Relaxed structures: Fm-3m TiC(100) on Pnma YCuS2(100)

8 cells of TiC(100) on 3 of YCuS2(100), with [011] along [001]; the film is strained by +1.8% and −3.6% in the plane and +0.6% along its normal. The learned potential PET-MAD placed the film on the substrate, for up to three pairs of terminations. DFT then relaxed up to 6 Å on each side of the interface, with the rest of the substrate held and the rest of the film rigid, and the same atoms of each slab alone.

The interface (48 C, 18 Cu, 36 S, 48 Ti and 18 Y atoms), relaxed in r2SCAN+rVV10:
168
Lattice="0 6.2292 0 -11.7902 0 0 0 0 44.8" pbc="T T F"
S -8.839 4.713 6.568
S -4.909 4.713 6.568
S -0.979 4.713 6.568
Y -10.805 6.043 7.624
Y -6.875 6.043 7.624
Y -2.945 6.043 7.624
Cu -8.83 3.857 8.672
Cu -4.9 3.857 8.672
Cu -0.97 3.857 8.672
S -8.843 1.51 8.775
S -4.913 1.51 8.775
S -0.983 1.51 8.775
Cu -10.807 2.311 9.899
Cu -6.877 2.311 9.899
Cu -2.947 2.311 9.899
S -10.805 4.642 9.885
S -6.875 4.642 9.885
S -2.945 4.642 9.885
Y -8.842 6.207 11.108
Y -4.912 6.207 11.108
Y -0.982 6.207 11.108
S -10.808 1.491 12.041
S -6.878 1.491 12.041
S -2.948 1.491 12.041
S -8.843 4.606 13.272
S -4.913 4.606 13.272
S -0.983 4.606 13.272
Y -10.808 3.086 14.212
Y -6.878 3.086 14.212
Y -2.948 3.086 14.212
Cu -8.843 5.463 15.388
Cu -4.913 5.463 15.388
Cu -0.983 5.463 15.388
S -8.843 1.57 15.492
S -4.913 1.57 15.492
S -0.983 1.57 15.492
S -10.808 4.659 16.52
S -6.878 4.659 16.52
S -2.948 4.659 16.52
Cu -10.808 0.766 16.624
Cu -6.878 0.766 16.624
Cu -2.948 0.766 16.624
Y -8.843 3.143 17.799
Y -4.913 3.143 17.799
Y -0.983 3.143 17.799
S -10.808 1.623 18.74
S -6.878 1.623 18.74
S -2.948 1.623 18.74
S -8.843 4.738 19.971
S -4.913 4.738 19.971
S -0.983 4.738 19.971
Y -10.806 0.029 20.898
Y -6.879 0.029 20.898
Y -2.947 0.036 20.921
S -8.842 1.554 21.959
Cu -8.842 3.904 22.061
Cu -4.859 3.898 22.09
Cu -1.036 3.898 22.089
S -4.838 1.543 22.251
S -1.057 1.543 22.251
Cu -10.79 2.433 22.824
Cu -6.894 2.433 22.825
S -10.83 4.709 23.226
S -6.855 4.709 23.226
Cu -2.947 2.524 23.274
S -2.947 4.845 23.343
Y -8.843 6.046 24.647
Y -5.102 6.201 24.661
Y -0.793 6.2 24.662
S -10.642 1.649 24.945
S -7.043 1.649 24.945
S -2.947 1.877 25.536
C -8.842 5.807 27.141
C -2.947 2.686 27.206
C -5.832 5.809 27.192
C -0.062 5.809 27.192
Ti -10.342 1.183 27.361
Ti -7.342 1.183 27.361
C -8.842 2.736 27.405
C -5.866 2.724 27.444
C -0.028 2.724 27.444
C -2.947 5.764 27.414
Ti -4.418 1.127 27.53
Ti -1.476 1.128 27.53
Ti -10.324 4.236 27.451
Ti -7.36 4.236 27.451
Ti -4.431 4.261 27.513
Ti -1.464 4.261 27.513
C -10.314 1.126 29.528
C -7.37 1.126 29.528
C -10.316 4.273 29.524
C -7.368 4.273 29.524
C -4.419 1.138 29.572
C -1.475 1.138 29.572
Ti -11.783 2.692 29.59
Ti -8.842 2.682 29.552
Ti -5.901 2.692 29.59
C -4.417 4.244 29.56
C -1.477 4.244 29.56
Ti -11.768 5.816 29.603
Ti -8.842 5.825 29.568
Ti -5.917 5.816 29.603
Ti -2.947 5.8 29.606
Ti -2.947 2.682 29.656
Ti -10.31 1.141 31.736
Ti -7.374 1.141 31.736
C -11.783 2.695 31.733
C -8.842 2.697 31.717
C -5.901 2.695 31.733
C -2.947 2.69 31.719
Ti -10.308 4.247 31.733
Ti -7.376 4.247 31.733
Ti -4.429 4.258 31.749
Ti -1.465 4.258 31.749
C -8.842 5.809 31.709
C -5.893 5.809 31.716
C -2.947 5.807 31.742
C -0.001 5.809 31.716
Ti -4.427 1.131 31.758
Ti -1.467 1.131 31.758
C -10.316 1.136 33.909
C -7.368 1.136 33.909
C -4.42 1.136 33.909
C -1.473 1.136 33.909
Ti -8.842 2.695 33.9
Ti -5.895 2.695 33.9
Ti -2.947 2.695 33.9
Ti 0 2.695 33.9
C -10.316 4.25 33.909
C -7.368 4.25 33.909
C -4.42 4.25 33.909
C -1.473 4.25 33.909
Ti -8.842 5.809 33.9
Ti -5.895 5.809 33.9
Ti -2.947 5.809 33.9
Ti 0 5.809 33.9
Ti -10.317 1.137 36.05
Ti -7.369 1.137 36.05
Ti -4.422 1.137 36.05
Ti -1.474 1.137 36.05
C -8.843 2.693 36.07
C -5.896 2.693 36.07
C -2.948 2.693 36.07
C -0.001 2.693 36.07
Ti -10.317 4.252 36.05
Ti -7.369 4.252 36.05
Ti -4.422 4.252 36.05
Ti -1.474 4.252 36.05
C -8.843 5.808 36.07
C -5.896 5.808 36.07
C -2.948 5.808 36.07
C -0.001 5.808 36.07
Ti -8.844 2.693 38.149
Ti -5.896 2.693 38.149
Ti -2.948 2.693 38.149
Ti -0.001 2.693 38.149
Ti -8.844 5.808 38.149
Ti -5.896 5.808 38.149
Ti -2.948 5.808 38.149
Ti -0.001 5.808 38.149
C -10.316 1.136 38.254
C -7.369 1.136 38.254
C -4.421 1.136 38.254
C -1.474 1.136 38.254
C -10.316 4.251 38.254
C -7.369 4.251 38.254
C -4.421 4.251 38.254
C -1.474 4.251 38.254

The strained slab of Fm-3m TiC(100) alone (48 C and 48 Ti atoms), relaxed in r2SCAN+rVV10:
96
Lattice="0 6.2292 0 -11.7902 0 0 0 0 24" pbc="T T F"
C -11.788 2.699 6.547
C -8.841 2.699 6.547
C -5.893 2.699 6.547
C -2.946 2.699 6.547
C -11.788 5.814 6.547
C -8.841 5.814 6.547
C -5.893 5.814 6.547
C -2.946 5.814 6.548
Ti -10.314 1.142 6.65
Ti -7.367 1.142 6.65
Ti -4.419 1.142 6.65
Ti -1.472 1.142 6.65
Ti -10.315 4.256 6.65
Ti -7.367 4.256 6.65
Ti -4.419 4.256 6.65
Ti -1.472 4.256 6.65
C -10.314 1.142 8.735
C -7.367 1.142 8.735
C -4.419 1.142 8.735
C -1.472 1.142 8.735
C -10.314 4.256 8.735
C -7.367 4.256 8.735
C -4.419 4.256 8.735
C -1.472 4.256 8.735
Ti -11.788 2.699 8.768
Ti -8.841 2.699 8.768
Ti -5.893 2.699 8.768
Ti -2.946 2.699 8.768
Ti -11.788 5.814 8.768
Ti -8.841 5.814 8.768
Ti -5.893 5.814 8.768
Ti -2.946 5.814 8.768
Ti -10.314 1.141 10.922
Ti -7.367 1.141 10.922
Ti -4.419 1.141 10.922
Ti -1.472 1.141 10.922
C -11.788 2.699 10.907
C -8.841 2.699 10.907
C -5.893 2.699 10.907
C -2.945 2.699 10.906
Ti -10.314 4.256 10.922
Ti -7.367 4.256 10.922
Ti -4.419 4.256 10.922
Ti -1.472 4.256 10.922
C -11.788 5.814 10.907
C -8.841 5.814 10.907
C -5.893 5.814 10.907
C -2.945 5.814 10.907
C -10.314 1.141 13.091
C -7.366 1.141 13.091
C -4.418 1.141 13.091
C -1.471 1.141 13.091
Ti -11.788 2.7 13.081
Ti -8.841 2.7 13.081
Ti -5.893 2.7 13.081
Ti -2.945 2.7 13.081
C -10.314 4.255 13.091
C -7.366 4.255 13.091
C -4.418 4.255 13.091
C -1.471 4.255 13.091
Ti -11.788 5.814 13.081
Ti -8.841 5.814 13.081
Ti -5.893 5.814 13.081
Ti -2.945 5.814 13.081
Ti -10.315 1.142 15.232
Ti -7.367 1.142 15.232
Ti -4.42 1.142 15.232
Ti -1.472 1.142 15.232
Ti -10.315 4.256 15.232
Ti -7.367 4.256 15.232
Ti -4.42 4.256 15.232
Ti -1.472 4.256 15.232
C -11.789 2.698 15.252
C -8.841 2.698 15.252
C -5.894 2.698 15.252
C -2.946 2.698 15.252
C -11.789 5.812 15.252
C -8.841 5.812 15.252
C -5.894 5.812 15.252
C -2.946 5.812 15.252
Ti -8.842 2.698 17.331
Ti -5.894 2.698 17.331
Ti -2.947 2.698 17.331
Ti 0.001 2.698 17.331
Ti -8.842 5.813 17.331
Ti -5.894 5.813 17.331
Ti -2.947 5.813 17.331
Ti 0.001 5.813 17.331
C -10.315 1.141 17.436
C -7.367 1.141 17.436
C -4.42 1.141 17.436
C -1.472 1.141 17.436
C -10.315 4.255 17.436
C -7.367 4.255 17.436
C -4.42 4.255 17.436
C -1.472 4.255 17.436
